Relaxed surfaces of AgZrNSe (Pmn21)

Miller indices refer to the conventional cell with roughly a = 4.2 Å, b = 9.9 Å, c = 3.7 Å. A slab's termination, or an adsorbate's site, needn't be the most stable one. Unless it was free, the lattice is the bulk crystal's, which may come from another functional.

A (010) slab (8 Ag, 8 N, 8 Se and 8 Zr atoms), relaxed in r2SCAN:
32
Lattice="3.6941 0 0 0 8.344 0 0 0 33.4321" pbc="T T F"
Ag 2.72 -0.001 8.465
Ag 2.72 4.167 8.465
Se 0.569 2.083 8.676
Se 1.187 6.255 8.684
Zr 2.727 6.255 10.95
Zr 2.752 2.083 10.952
N 2.74 4.169 11.546
N 2.74 8.341 11.546
N 0.869 2.083 12.072
N 0.911 6.255 12.073
Zr 0.892 4.17 12.661
Zr 0.892 8.34 12.661
Se 2.739 4.171 14.766
Se 2.74 8.343 14.766
Ag 1.877 2.085 16.146
Ag 1.878 6.257 16.145
Ag 0.03 -0.001 17.251
Ag 0.03 4.171 17.251
Se 0.893 2.086 18.631
Se 0.893 6.257 18.63
Zr 2.74 2.088 20.736
Zr 2.74 6.258 20.735
N 2.717 0.001 21.324
N 2.759 4.173 21.324
N 0.894 2.088 21.85
N 0.893 6.259 21.85
Zr 0.905 0.001 22.444
Zr 0.881 4.173 22.447
Se 2.419 0.001 24.719
Se 3.034 4.173 24.712
Ag 0.874 2.085 24.931
Ag 0.875 6.261 24.931
